Relaxed structures: ScPt3Al2

Films of ScPt3Al2 with (10-10) faces were cut to different thicknesses. Each has the bulk's composition, and bare surfaces. Indices refer to the conventional cell of the ordered crystal (P63/mmc). The in-plane lattice was held at the bulk's, and all atoms relaxed.

ScPt3Al2 (P63/mmc), relaxed in PBEsol:
{"group": "P6_3/mmc", "cell": {"a": 4.267, "c": 11.963}, "sites": [["Al", "4f", "1/3", "2/3", 0.5837], ["Pt", "2a", 0, 0, 0], ["Pt", "4f", "1/3", "2/3", 0.1314], ["Sc", "2b", 0, 0, 0.25]]}

The (10-10) surface of ScPt3Al2 (P63/mmc), 3.7 Å film, relaxed in r2SCAN:
12
Lattice="4.272 0 0 0 12.1056 0 0 0 15.4633" pbc="T T F"
Pt 0 1.7 6.604
Pt 0 4.353 6.604
Al 0 6.9 6.604
Al 0 11.258 6.604
Sc 2.136 3.026 7.612
Pt 2.136 0 7.732
Pt 2.136 6.053 7.732
Sc 2.136 9.079 7.851
Al 0 0.847 8.86
Al 0 5.206 8.86
Pt 0 7.752 8.86
Pt 0 10.406 8.86

The (10-10) surface of ScPt3Al2 (P63/mmc), 3.7 Å film, relaxed in PBEsol:
12
Lattice="4.2666 0 0 0 11.9626 0 0 0 15.4633" pbc="T T F"
Pt 0 1.672 6.601
Pt 0 4.309 6.601
Al 0 6.848 6.59
Al 0 11.096 6.59
Sc 2.133 2.991 7.607
Pt 2.133 0 7.732
Pt 2.133 5.981 7.732
Sc 2.133 8.972 7.856
Al 0 0.866 8.873
Al 0 5.115 8.873
Pt 0 7.654 8.863
Pt 0 10.29 8.863

The (10-10) surface of ScPt3Al2 (P63/mmc), 7.4 Å film, relaxed in r2SCAN:
24
Lattice="4.272 0 0 0 12.1056 0 0 0 19.1583" pbc="T T F"
Al 0 6.891 6.574
Al 0 11.268 6.574
Pt 0 1.694 6.673
Pt 0 4.358 6.673
Pt 2.136 6.183 7.644
Pt 2.136 11.975 7.644
Sc 2.136 3.026 7.709
Sc 2.136 9.079 7.726
Al 0 0.951 8.996
Al 0 5.102 8.996
Pt 0 7.674 9.002
Pt 0 10.485 9.002
Pt 2.136 1.621 10.156
Pt 2.136 4.432 10.156
Al 2.136 7.003 10.162
Al 2.136 11.155 10.162
Sc 0 3.026 11.433
Sc 0 9.079 11.449
Pt 0 0.13 11.514
Pt 0 5.922 11.514
Pt 2.136 7.747 12.486
Pt 2.136 10.411 12.486
Al 2.136 0.838 12.584
Al 2.136 5.215 12.584

The (10-10) surface of ScPt3Al2 (P63/mmc), 7.4 Å film, relaxed in PBEsol:
24
Lattice="4.2666 0 0 0 11.9626 0 0 0 19.1583" pbc="T T F"
Al 0 6.848 6.557
Al 0 11.096 6.557
Pt 0 1.668 6.676
Pt 0 4.313 6.676
Sc 2.133 2.991 7.712
Pt 2.133 6.09 7.654
Sc 2.133 8.972 7.702
Pt 2.133 11.854 7.654
Al 0 0.965 9.005
Al 0 5.016 9.005
Pt 0 7.585 8.992
Pt 0 10.359 8.992
Pt 2.133 1.604 10.166
Pt 2.133 4.378 10.166
Al 2.133 6.946 10.154
Al 2.133 10.998 10.154
Sc 0 8.972 11.446
Pt 0 0.109 11.504
Sc 0 2.991 11.456
Pt 0 5.873 11.504
Pt 2.133 7.649 12.483
Pt 2.133 10.295 12.483
Al 2.133 0.867 12.601
Al 2.133 5.115 12.601

The (10-10) surface of ScPt3Al2 (P63/mmc), 11.1 Å film, relaxed in r2SCAN:
36
Lattice="4.272 0 0 0 12.1056 0 0 0 22.8533" pbc="T T F"
Al 0 6.863 6.589
Al 0 11.295 6.589
Pt 0 1.704 6.666
Pt 0 4.349 6.666
Sc 2.136 3.026 7.734
Pt 2.136 6.179 7.668
Sc 2.136 9.079 7.715
Pt 2.136 11.979 7.668
Al 0 0.952 8.968
Al 0 5.101 8.968
Pt 0 7.69 8.999
Pt 0 10.468 8.999
Pt 2.136 1.575 10.193
Pt 2.136 4.477 10.193
Al 2.136 7.031 10.17
Al 2.136 11.127 10.17
Pt 0 0 11.427
Sc 0 3.026 11.38
Pt 0 6.053 11.427
Sc 0 9.079 11.473
Al 2.136 0.978 12.683
Al 2.136 5.074 12.683
Pt 2.136 7.628 12.661
Pt 2.136 10.53 12.661
Pt 0 1.638 13.854
Pt 0 4.415 13.854
Al 0 7.005 13.886
Al 0 11.154 13.886
Sc 2.136 3.026 15.138
Sc 2.136 9.079 15.119
Pt 2.136 0.126 15.186
Pt 2.136 5.927 15.186
Pt 0 7.757 16.187
Pt 0 10.402 16.187
Al 0 0.811 16.264
Al 0 5.242 16.264

The (10-10) surface of ScPt3Al2 (P63/mmc), 11.1 Å film, relaxed in PBEsol:
36
Lattice="4.2666 0 0 0 11.9626 0 0 0 22.8533" pbc="T T F"
Al 0 6.839 6.571
Al 0 11.105 6.571
Pt 0 1.673 6.667
Pt 0 4.308 6.667
Sc 2.133 2.991 7.735
Pt 2.133 6.089 7.679
Sc 2.133 8.972 7.677
Pt 2.133 11.855 7.679
Al 0 0.965 8.975
Al 0 5.016 8.975
Pt 0 7.598 8.999
Pt 0 10.346 8.999
Pt 2.133 1.559 10.201
Pt 2.133 4.422 10.201
Al 2.133 6.984 10.169
Al 2.133 10.96 10.169
Pt 0 0 11.427
Sc 0 2.991 11.383
Pt 0 5.981 11.427
Sc 0 8.972 11.47
Al 2.133 1.003 12.684
Al 2.133 4.979 12.684
Pt 2.133 7.54 12.652
Pt 2.133 10.404 12.652
Pt 0 1.617 13.854
Pt 0 4.365 13.854
Al 0 6.946 13.878
Al 0 10.998 13.878
Sc 2.133 8.972 15.118
Pt 2.133 0.108 15.174
Sc 2.133 2.991 15.176
Pt 2.133 5.873 15.174
Pt 0 7.655 16.186
Pt 0 10.289 16.186
Al 0 0.858 16.282
Al 0 5.124 16.282
